Relaxed structures from a DFT study of these cases:
- an O vacancy with added N near the interface of amorphous HfO2 on amorphous In3GaZn2O8
- an O vacancy near the interface of amorphous HfO2 on amorphous In3GaZn2O8

They can include metastable forms and reference structures, such as a clean host or a free molecule. Learned potentials proposed many of the starting structures, and made any amorphous part.

A periodic cell (Ga10Hf40In30NO159Zn20, charge -1), relaxed in r2SCAN:
260
Lattice="11 0 0 0 11 0 0 0 26.6804" pbc="T T T"
In 1.72 9.212 0.248
O 4.348 5.721 0.319
O 5.025 0.025 0.529
Ga 0.83 4.082 0.747
O 3.486 8.263 0.722
In 9.615 1.831 0.939
O 10.456 5.357 0.863
Zn 5.061 1.924 1.071
O 0.418 7.74 1.104
O 6.991 5.332 1.439
Zn 6.896 7.436 1.496
O 7.397 9.652 1.471
O 8.855 7.359 1.563
In 9.612 9.393 1.777
In 1.895 0.935 1.934
O 0.574 2.58 1.903
O 1.926 5.079 1.943
O 0.709 10.192 1.869
In 4.807 9.546 1.999
In 3.664 6.485 2.106
Zn 7.185 0.446 2.214
O 3.55 2.172 2.349
In 8.886 5.275 2.323
Ga 0.764 6.472 2.438
O 9.206 0.398 2.47
O 6.417 2.347 2.469
Zn 5.948 4.218 2.587
O 9.128 3.191 2.728
O 5.338 7.649 2.774
O 3.101 10.464 3.011
Zn 3.047 3.77 3.315
O 2.145 7.39 3.284
O 4.544 5.058 3.503
O 5.756 10.795 3.512
O 10.497 5.957 3.64
In 1.527 9.274 3.738
Zn 4.248 0.936 3.871
Zn 7.715 2.454 3.928
O 10.309 9.089 3.872
In 10.935 3.268 3.955
O 7.888 5.657 4.196
O 0.624 1.167 4.279
In 9.848 0.066 4.512
O 1.719 3.991 4.646
In 9.23 7.39 4.617
O 7.368 8.23 4.67
In 5.575 6.916 4.823
O 7.941 0.723 4.92
O 3.406 1.8 5.291
In 6.539 9.968 5.315
O 7.027 3.191 5.615
O 9.739 3.606 5.61
Ga 8.124 4.7 5.754
O 3.572 6.604 5.833
O 4.891 8.815 5.805
O 1.835 9.274 5.837
In 1.457 0.961 6.205
In 2.467 4.966 6.264
O 6.293 5.694 6.362
O 9.873 7.893 6.531
Ga 3.301 8.287 6.516
O 10.503 10.953 6.533
In 7.593 1.463 6.88
Zn 5.696 3.882 6.922
Ga 3.924 1.885 7.046
Zn 0.244 9.131 6.995
O 7.262 10.412 7.22
O 3.786 3.806 7.435
O 8.763 5.318 7.396
O 5.662 1.797 7.511
O 0.93 5.407 7.513
In 10.425 3.922 7.681
N 2.769 0.679 7.813
O 0.661 2.249 7.881
Ga 9.081 7.05 7.916
O 8.94 2.31 8.136
Zn 6.324 6.224 8.178
O 2.936 8.136 8.369
In 10.277 0.587 8.57
O 7.532 7.622 8.763
O 6.345 4.223 8.854
O 0.544 9.744 8.858
Zn 1.27 6.539 9.01
In 7.039 9.714 9.147
In 2.714 10.123 9.182
Zn 2.036 1.99 9.344
O 10.327 7.01 9.271
Zn 5.381 1.169 9.405
In 4.406 4.405 9.725
O 9.091 10.016 9.721
O 4.889 10.274 9.681
O 7.236 1.109 9.815
In 7.948 3.312 9.822
O 9.954 4.238 9.82
O 5.257 6.475 9.8
O 4.031 2.398 9.921
O 2.677 5.565 10.107
Ga 10.544 8.762 10.253
In 3.554 7.476 10.415
O 10.431 1.205 10.528
O 1.287 7.758 10.714
O 2.327 0.429 10.764
Ga 9.728 5.896 10.813
O 1.651 2.983 11.132
In 6.939 7.078 11.112
O 7.935 5.257 11.217
O 6.636 9.12 11.203
In 8.561 0.534 11.302
O 9.136 7.65 11.346
In 10.609 3.035 11.625
Ga 5.068 10.04 11.661
Zn 0.769 0.342 11.836
O 8.488 2.673 11.811
O 3.478 9.015 11.765
In 3.544 1.883 11.936
In 2.047 4.835 12.043
O 10.88 9.619 12.027
O 4.07 4.082 12.05
O 10.866 5.223 12.157
O 5.394 0.829 12.278
O 5.365 6.772 12.566
In 1.463 8.31 12.762
Zn 8.079 4.221 12.949
O 10.815 1.46 13.143
In 9.191 8.761 13.126
O 8.144 10.669 13.098
Ga 5 5.12 13.235
O 2.255 6.423 13.447
O 2.61 0.963 13.585
O 5.215 9.811 13.722
O 6.392 4.068 13.78
O 1.226 3.856 13.901
O 10.747 7.533 13.905
Zn 5.855 7.982 14.022
O 7.733 7.7 14.079
Hf 6.355 0.397 14.235
O 9.276 4.622 14.401
Hf 0.107 5.621 14.374
Zn 3.385 10.335 14.366
Zn 9.76 0.679 14.669
Hf 1.175 2.006 14.685
O 2.262 8.739 14.723
O 4.328 5.276 14.983
O 5.214 1.918 15.097
O 8.061 0.446 15.423
Hf 3.12 6.932 15.389
O 0.457 10.9 15.375
Zn 8.342 6.709 15.554
O 10.42 2.395 15.667
O 4.885 7.936 15.71
Hf 5.83 3.895 15.756
O 1.54 5.791 15.958
O 2.452 2.375 16.223
O 5.831 10.747 16.186
O 10.055 5.969 16.252
O 3.096 10.729 16.307
O 7.505 2.82 16.379
Hf 9.286 3.881 16.4
O 6.965 5.457 16.355
Hf 1.357 9.72 16.663
Hf 4.335 1.211 16.845
O 7.646 7.936 17.048
Hf 5.812 8.923 17.205
Hf 7.79 0.935 17.337
O 4.662 3.403 17.331
O 2.497 7.808 17.325
O 10.799 8.291 17.388
O 0.12 4.088 17.61
Hf 0.642 6.421 17.698
O 9.479 10.685 17.665
Hf 2.006 3.317 17.907
O 8.636 4.653 18.196
O 5.937 1.277 18.314
O 9.228 2.066 18.285
Hf 7.089 6.016 18.329
Hf 9.035 8.812 18.337
O 5.308 7.384 18.444
O 4.487 9.893 18.533
O 7.224 10.027 18.529
O 1.284 10.661 18.475
O 3.355 1.887 18.673
O 2.183 5.158 18.758
O 0.89 2.126 19.131
Hf 10.48 0.555 19.24
O 5.981 4.813 19.322
Hf 5.232 3.003 19.434
Hf 10.037 3.668 19.437
Hf 3.588 8.139 19.355
O 10.671 5.858 19.518
O 8.347 7.184 19.488
O 1.466 7.703 19.748
O 10.003 9.482 20.006
Hf 5.901 10.699 20.04
Hf 2.497 0.661 20.077
O 6.815 2.435 20.506
O 4.51 1.032 20.723
O 9.819 1.932 20.729
O 8.694 4.497 20.722
Hf 1.518 5.766 20.658
O 3.616 6.587 20.666
O 2.718 9.691 20.727
O 5.098 9.044 20.926
O 0.64 0.171 21.009
O 0.472 3.986 21.049
O 4.277 3.691 21.129
Hf 9.287 6.339 21.144
Hf 0.699 9.065 21.195
O 7.338 10.67 21.386
O 2.296 1.919 21.705
O 0.09 6.974 21.894
Hf 7.486 3.472 21.999
Hf 0.319 2.136 22.084
O 8.028 7.612 22.09
Hf 4.393 5.489 22.212
O 6.405 5.192 22.375
O 2.255 5.627 22.545
Hf 4.142 2.141 22.642
Hf 3.909 9.125 22.588
Hf 8.202 9.528 22.665
O 1.961 8.556 22.82
O 10.215 9.401 22.797
O 4.19 0.025 23.111
O 8.847 5.35 23.075
O 6.175 2.351 23.254
O 8.87 2.609 23.305
O 4.808 7.357 23.274
O 4.022 4.046 23.613
O 0.596 0.665 23.723
O 0.421 3.244 23.812
Hf 7.251 6.579 23.799
Hf 1.348 6.863 23.832
O 7.267 8.642 24.258
O 8.599 10.921 24.26
O 3.201 1.828 24.546
Hf 9.709 4.204 24.558
Hf 7.494 1.713 24.703
Hf 10.494 10.246 24.692
O 6.122 0.174 24.935
O 10.929 5.897 24.896
O 3.75 9.189 24.855
O 5.755 5.773 24.991
O 2.802 6.302 25.054
O 0.575 8.496 25.228
Hf 4.116 0.114 25.262
Hf 1.163 1.89 25.265
O 8.044 3.505 25.53
O 8.404 6.251 25.473
Hf 3.861 4.298 25.585
Hf 4.496 7.371 25.596
Hf 7.274 9.868 26.074
O 10.825 0.566 26.197
O 10.606 3.109 26.191
O 9.285 9.146 26.212
O 5.311 3.108 26.267
O 2.168 3.496 26.283
Zn 6.743 4.686 26.335
Hf 10.023 7.094 26.356
O 2.364 0.288 26.483
O 6.059 8.26 26.548
O 7.906 0.954 26.662

A periodic cell (Ga10Hf40In30NO159Zn20, charge -1), relaxed in r2SCAN:
260
Lattice="11 0 0 0 11 0 0 0 26.6804" pbc="T T T"
O 4.345 5.716 0.338
In 1.71 9.269 0.287
O 5.091 10.942 0.522
Ga 0.823 4.103 0.725
O 3.446 8.243 0.75
O 10.408 5.369 0.811
In 9.641 1.827 0.959
Zn 5.1 1.829 1.08
O 0.321 7.839 1.15
O 6.97 5.275 1.419
Zn 6.874 7.373 1.444
O 7.441 9.667 1.498
O 8.814 7.339 1.591
In 9.635 9.373 1.815
O 0.583 2.626 1.909
O 1.857 5.165 1.851
In 4.816 9.481 2.012
O 0.77 10.231 1.96
In 1.911 0.987 2.092
In 3.621 6.372 2.152
In 8.863 5.254 2.304
Zn 7.255 0.387 2.359
O 3.633 2.122 2.402
Ga 0.723 6.508 2.406
O 9.288 0.397 2.492
O 6.46 2.235 2.506
Zn 5.933 4.078 2.474
O 9.152 3.194 2.729
O 5.334 7.558 2.753
O 3.17 10.429 3.097
O 2.121 7.34 3.306
O 4.615 4.948 3.53
O 10.486 5.922 3.624
O 5.815 10.658 3.587
Zn 3.314 3.449 3.807
In 1.563 9.232 3.767
O 10.294 9.1 3.917
Zn 4.35 0.839 3.952
Zn 7.794 2.458 3.97
In 0.005 3.447 3.953
O 7.872 5.607 4.194
O 0.838 1.314 4.289
In 10.031 0.183 4.521
In 9.222 7.363 4.634
O 1.796 4.138 4.726
In 5.772 6.601 4.657
O 7.294 8.132 4.777
O 8.063 0.714 4.934
O 3.691 2.026 5.279
In 6.693 9.953 5.373
O 6.921 3.082 5.625
O 9.704 3.628 5.575
O 3.852 6.923 5.704
Ga 7.975 4.642 5.84
O 1.861 9.153 5.824
In 1.799 1.208 6.229
In 2.58 5.339 6.211
O 6.361 5.583 6.326
Zn 5.034 3.098 6.442
O 4.831 9.622 6.439
O 10.733 0.066 6.49
O 9.871 7.897 6.529
Ga 3.391 8.442 6.616
In 7.643 1.49 6.934
Zn 0.25 9.188 6.907
O 7.575 10.388 7.209
O 5.604 1.477 7.428
O 3.83 4.224 7.409
O 8.794 5.267 7.447
O 0.964 5.576 7.436
Ga 4.509 0.016 7.64
In 10.564 3.973 7.599
N 2.722 0.304 7.896
O 0.88 2.331 7.855
Ga 9.155 7.006 7.923
O 9.112 2.342 8.053
Zn 6.477 5.894 8.15
O 2.953 8.036 8.419
In 10.393 0.651 8.506
O 7.576 7.525 8.757
O 0.372 9.696 8.822
O 6.375 3.988 8.884
Zn 1.39 6.677 8.979
In 7.149 9.648 9.08
Zn 2.242 1.856 9.228
O 10.398 7.01 9.299
In 4.344 4.433 9.443
O 5.157 10.486 9.382
Zn 5.622 1.558 9.549
In 2.388 9.84 9.499
O 5.355 6.356 9.718
O 7.425 1.25 9.752
In 8.103 3.372 9.779
O 10.087 4.256 9.795
O 9.062 10.05 9.818
O 4.021 2.447 9.89
O 2.683 5.653 10.171
Ga 10.444 8.784 10.281
O 10.502 1.221 10.488
In 3.801 7.356 10.599
O 1.308 8.03 10.72
O 2.308 0.476 10.786
Ga 9.807 5.906 10.798
In 6.995 7.04 11.001
O 6.569 9.061 11.094
O 1.7 3.013 11.173
O 8.027 5.265 11.192
In 8.637 0.593 11.3
O 9.151 7.664 11.352
O 3.571 9.196 11.393
Ga 5.151 10.157 11.532
In 10.682 3.054 11.594
O 8.585 2.714 11.816
Zn 0.77 0.379 11.883
In 3.528 1.957 11.931
O 4.057 4.078 12.114
In 2.079 4.849 12.075
O 10.787 9.697 12.097
O 5.423 0.911 12.152
O 10.909 5.283 12.175
O 5.257 6.818 12.435
In 1.312 8.325 12.805
Zn 8.118 4.233 12.931
O 8.009 10.67 13.017
In 9.097 8.796 13.126
O 10.805 1.487 13.166
Ga 5.003 5.158 13.208
O 2.26 6.496 13.423
O 2.616 1.012 13.587
O 5.168 9.874 13.613
O 6.43 4.175 13.766
O 1.219 3.899 13.938
O 10.657 7.557 13.94
Zn 5.796 8.042 13.918
O 7.653 7.668 14.023
Hf 6.352 0.42 14.196
O 9.276 4.64 14.414
Hf 0.082 5.639 14.387
Zn 3.371 10.384 14.355
Zn 9.789 0.722 14.728
Hf 1.183 2.044 14.691
O 2.255 8.784 14.67
O 4.342 5.337 14.965
O 5.222 1.958 15.05
O 8.066 0.437 15.385
Hf 3.115 6.975 15.369
O 0.478 10.934 15.389
Zn 8.314 6.728 15.527
O 4.879 8 15.643
O 10.431 2.421 15.691
Hf 5.839 3.928 15.73
O 1.527 5.842 15.944
O 5.824 10.77 16.138
O 2.467 2.412 16.224
O 7.508 2.828 16.346
O 10.033 5.992 16.269
O 3.106 10.759 16.301
Hf 9.278 3.905 16.415
O 6.975 5.469 16.361
Hf 1.369 9.749 16.68
Hf 4.344 1.253 16.821
O 7.647 7.961 17.021
Hf 5.805 8.942 17.173
Hf 7.794 0.95 17.313
O 4.693 3.423 17.313
O 2.5 7.852 17.297
O 10.802 8.317 17.387
O 0.118 4.114 17.616
Hf 0.637 6.445 17.699
O 9.481 10.706 17.653
Hf 2 3.336 17.914
O 8.623 4.66 18.209
O 5.944 1.292 18.294
O 9.22 2.083 18.279
Hf 7.084 6.036 18.33
Hf 9.033 8.829 18.325
O 5.303 7.395 18.402
O 4.495 9.9 18.515
O 7.22 10.045 18.496
O 1.288 10.682 18.478
O 3.365 1.911 18.667
O 2.184 5.181 18.75
O 0.891 2.139 19.126
Hf 10.477 0.572 19.241
O 5.972 4.841 19.326
Hf 5.243 3.021 19.432
Hf 10.035 3.684 19.445
Hf 3.6 8.151 19.36
O 10.669 5.877 19.52
O 8.343 7.207 19.483
O 1.475 7.719 19.735
O 10.007 9.501 19.992
Hf 5.897 10.7 20.02
Hf 2.503 0.68 20.076
O 6.826 2.467 20.498
O 4.52 1.038 20.714
O 9.826 1.945 20.722
O 8.703 4.519 20.732
Hf 1.516 5.782 20.66
O 3.617 6.594 20.666
O 2.72 9.708 20.721
O 5.09 9.04 20.901
O 0.641 0.185 21.008
O 0.481 3.995 21.046
O 4.282 3.694 21.131
Hf 9.281 6.363 21.154
Hf 0.7 9.081 21.193
O 7.335 10.666 21.366
O 2.302 1.923 21.71
O 0.092 6.99 21.886
Hf 7.487 3.496 22.006
Hf 0.321 2.141 22.095
O 8.018 7.632 22.093
Hf 4.386 5.491 22.222
O 6.397 5.206 22.378
O 2.251 5.644 22.549
Hf 4.154 2.141 22.648
Hf 3.917 9.121 22.588
Hf 8.197 9.549 22.67
O 1.966 8.567 22.816
O 10.216 9.401 22.797
O 4.207 0.018 23.11
O 8.832 5.372 23.09
O 6.191 2.36 23.248
O 8.903 2.619 23.276
O 4.823 7.36 23.265
O 4.025 4.042 23.622
O 0.595 0.671 23.735
O 0.45 3.248 23.814
Hf 7.217 6.616 23.799
Hf 1.349 6.882 23.844
O 8.617 10.944 24.24
O 7.238 8.684 24.256
O 3.217 1.816 24.545
Hf 9.741 4.196 24.533
Hf 7.526 1.714 24.692
Hf 10.495 10.242 24.703
O 6.13 0.212 24.939
O 10.902 5.925 24.877
O 3.754 9.183 24.857
O 5.731 5.78 25
O 2.797 6.303 25.058
Hf 4.127 0.104 25.266
Hf 1.19 1.868 25.291
O 0.587 8.506 25.251
O 8.053 3.528 25.486
O 8.35 6.329 25.483
Hf 3.869 4.29 25.602
Hf 4.47 7.372 25.639
Hf 7.261 9.905 26.113
O 10.867 0.528 26.224
O 10.607 3.087 26.179
O 9.266 9.159 26.212
O 5.302 3.103 26.33
O 2.165 3.502 26.265
Zn 6.75 4.682 26.295
Hf 9.987 7.106 26.347
O 2.409 0.312 26.519
O 7.949 0.969 26.635
O 6.045 8.275 26.573

A periodic cell (Ga10Hf40In30NO159Zn20, charge -1), relaxed in r2SCAN:
260
Lattice="11 0 0 0 11 0 0 0 26.6804" pbc="T T T"
O 4.356 5.713 0.321
In 1.731 9.245 0.278
O 5.075 10.982 0.514
Ga 0.853 4.067 0.749
O 3.478 8.24 0.723
O 10.519 5.378 0.907
In 9.634 1.823 0.956
Zn 5.08 1.858 1.065
O 0.404 7.777 1.131
O 7.002 5.28 1.432
Zn 6.912 7.381 1.43
O 7.448 9.631 1.471
O 8.86 7.321 1.576
In 9.637 9.369 1.801
O 0.585 2.6 1.919
O 0.725 10.193 1.93
In 1.881 0.942 2.04
O 1.946 5.032 1.992
In 4.852 9.487 1.966
In 3.666 6.47 2.103
Zn 7.24 0.387 2.283
In 8.888 5.252 2.333
O 3.576 2.158 2.38
Ga 0.743 6.443 2.409
O 9.254 0.39 2.481
O 6.423 2.248 2.506
Zn 5.941 4.098 2.484
O 9.141 3.185 2.75
O 5.385 7.587 2.755
O 3.141 10.399 2.971
Zn 3.046 3.757 3.339
O 2.135 7.322 3.285
O 4.601 5.003 3.476
O 5.812 10.674 3.52
O 10.512 5.906 3.663
Zn 4.316 0.873 3.803
In 1.566 9.22 3.757
O 10.281 9.069 3.894
Zn 7.76 2.41 3.961
In 10.989 3.397 3.987
O 7.884 5.622 4.218
O 0.705 1.284 4.265
In 9.963 0.114 4.525
In 5.76 6.578 4.67
In 9.236 7.363 4.679
O 1.849 3.947 4.807
O 8.012 0.665 4.933
O 7.276 8.088 4.875
In 6.631 9.935 5.344
O 3.577 1.486 5.396
O 7.045 3.077 5.648
O 9.767 3.66 5.627
O 3.864 6.908 5.739
Ga 8.062 4.64 5.831
O 1.84 9.136 5.814
In 1.567 1.277 6.233
In 2.616 5.26 6.247
O 6.298 5.472 6.343
O 4.72 9.751 6.29
O 10.648 0.063 6.519
O 9.869 7.977 6.547
Ga 3.399 8.468 6.603
Ga 4.22 0.493 6.85
In 7.647 1.415 6.949
Zn 5.481 3.553 6.861
Zn 0.292 9.209 6.981
O 7.459 10.343 7.222
O 5.604 1.568 7.405
O 8.794 5.363 7.403
O 0.979 5.596 7.426
O 3.813 4.204 7.521
In 10.527 4.033 7.668
N 2.689 0.46 7.863
O 0.785 2.374 7.912
Ga 9.109 7.101 7.93
O 9.048 2.336 8.098
Zn 6.429 6.028 8.15
O 2.98 8.084 8.415
In 10.367 0.631 8.558
O 7.514 7.579 8.745
O 6.358 4.066 8.786
O 0.486 9.736 8.876
Zn 1.364 6.683 8.986
In 7.039 9.695 9.133
Zn 2.223 1.952 9.248
O 10.36 7.025 9.28
Zn 5.408 1.265 9.396
In 2.628 9.998 9.379
In 4.355 4.438 9.578
O 4.95 10.345 9.637
O 7.274 1.17 9.746
In 8.004 3.328 9.783
O 10.01 4.264 9.798
O 5.32 6.4 9.761
O 9.065 10.032 9.754
O 4.045 2.44 9.926
O 2.669 5.633 10.167
Ga 10.506 8.788 10.274
O 10.448 1.21 10.521
In 3.7 7.406 10.558
O 1.295 7.885 10.72
O 2.334 0.477 10.803
Ga 9.769 5.914 10.798
In 6.967 7.062 11.059
O 1.676 3.007 11.152
O 7.974 5.261 11.185
O 6.616 9.091 11.191
In 8.558 0.56 11.268
O 9.143 7.662 11.347
In 10.643 3.049 11.587
O 3.489 9.109 11.649
Ga 5.1 10.108 11.605
O 8.525 2.693 11.789
Zn 0.767 0.374 11.852
In 3.55 1.938 11.946
O 4.057 4.088 12.09
In 2.054 4.846 12.064
O 10.841 9.668 12.065
O 10.873 5.25 12.17
O 5.42 0.876 12.262
O 5.288 6.805 12.489
In 1.412 8.338 12.773
Zn 8.105 4.229 12.924
In 9.149 8.787 13.12
O 8.091 10.689 13.058
O 10.824 1.497 13.155
Ga 4.999 5.145 13.22
O 2.262 6.47 13.444
O 2.631 1.01 13.61
O 5.198 9.844 13.693
O 6.42 4.141 13.772
O 1.23 3.9 13.936
O 10.713 7.56 13.919
O 7.696 7.689 14.047
Zn 5.827 8.013 13.961
Hf 6.363 0.411 14.208
O 9.269 4.648 14.407
Hf 0.093 5.646 14.377
Zn 3.383 10.37 14.361
Zn 9.78 0.718 14.68
Hf 1.187 2.044 14.684
O 2.261 8.772 14.713
O 4.342 5.309 14.979
O 5.231 1.945 15.083
O 8.078 0.443 15.404
Hf 3.124 6.955 15.378
O 0.473 10.934 15.389
Zn 8.329 6.717 15.532
O 10.428 2.421 15.68
Hf 5.842 3.915 15.738
O 4.892 7.967 15.68
O 1.537 5.83 15.956
O 2.469 2.4 16.231
O 5.846 10.768 16.179
O 10.047 5.986 16.266
O 3.114 10.747 16.315
O 7.514 2.827 16.366
Hf 9.285 3.901 16.403
O 6.981 5.462 16.364
Hf 1.37 9.743 16.659
Hf 4.351 1.238 16.832
O 7.654 7.95 17.037
Hf 5.817 8.936 17.187
Hf 7.799 0.939 17.319
O 4.693 3.42 17.33
O 2.516 7.83 17.328
O 10.813 8.307 17.389
O 0.125 4.103 17.619
Hf 0.645 6.436 17.698
O 9.489 10.692 17.661
Hf 2.007 3.327 17.914
O 8.634 4.652 18.211
O 5.948 1.286 18.31
O 9.232 2.068 18.29
Hf 7.091 6.025 18.331
Hf 9.042 8.819 18.328
O 5.315 7.388 18.425
O 4.501 9.893 18.536
O 7.233 10.035 18.521
O 1.296 10.67 18.481
O 3.369 1.905 18.677
O 2.192 5.17 18.76
O 0.896 2.131 19.133
Hf 10.486 0.558 19.24
O 5.99 4.829 19.344
Hf 3.595 8.14 19.338
Hf 5.247 3.011 19.427
Hf 10.041 3.669 19.439
O 10.678 5.863 19.526
O 8.355 7.192 19.486
O 1.471 7.706 19.747
O 10.012 9.486 20.005
Hf 5.915 10.701 20.034
Hf 2.51 0.665 20.071
O 6.827 2.44 20.505
O 4.524 1.033 20.722
O 9.83 1.932 20.731
O 8.713 4.501 20.739
Hf 1.526 5.769 20.658
O 3.625 6.596 20.667
O 2.731 9.692 20.724
O 5.117 9.048 20.928
O 0.653 0.175 21.012
O 4.289 3.689 21.13
O 0.486 3.985 21.054
Hf 9.297 6.346 21.141
Hf 0.71 9.069 21.191
O 7.352 10.671 21.388
O 2.31 1.917 21.708
O 0.101 6.974 21.901
Hf 7.494 3.471 21.997
Hf 0.332 2.134 22.084
O 8.033 7.613 22.094
Hf 4.406 5.487 22.202
O 6.418 5.194 22.384
O 2.27 5.629 22.547
Hf 4.156 2.138 22.639
Hf 3.92 9.122 22.578
Hf 8.213 9.528 22.666
O 1.971 8.556 22.82
O 10.227 9.397 22.802
O 4.197 0.021 23.113
O 8.864 5.362 23.093
O 6.193 2.349 23.257
O 8.897 2.604 23.29
O 4.813 7.354 23.279
O 4.042 4.045 23.613
O 0.617 0.659 23.736
O 0.445 3.234 23.821
Hf 7.266 6.582 23.803
Hf 1.359 6.864 23.831
O 7.277 8.644 24.267
O 8.621 10.916 24.262
Hf 9.738 4.189 24.543
O 3.223 1.828 24.556
Hf 7.524 1.701 24.691
Hf 10.515 10.236 24.697
O 6.139 0.178 24.926
O 10.938 5.898 24.904
O 3.758 9.184 24.856
O 5.767 5.775 24.998
O 2.81 6.292 25.057
O 0.598 8.493 25.246
Hf 4.131 0.105 25.258
Hf 1.187 1.874 25.282
O 8.065 3.5 25.51
O 8.405 6.266 25.499
Hf 3.878 4.288 25.585
Hf 4.494 7.365 25.588
Hf 7.29 9.878 26.082
O 10.851 0.548 26.213
O 10.616 3.107 26.202
O 9.299 9.135 26.214
O 5.319 3.112 26.317
O 2.183 3.499 26.28
Zn 6.77 4.677 26.308
Hf 10.037 7.099 26.354
O 2.394 0.297 26.511
O 7.934 0.95 26.65
O 6.049 8.273 26.561
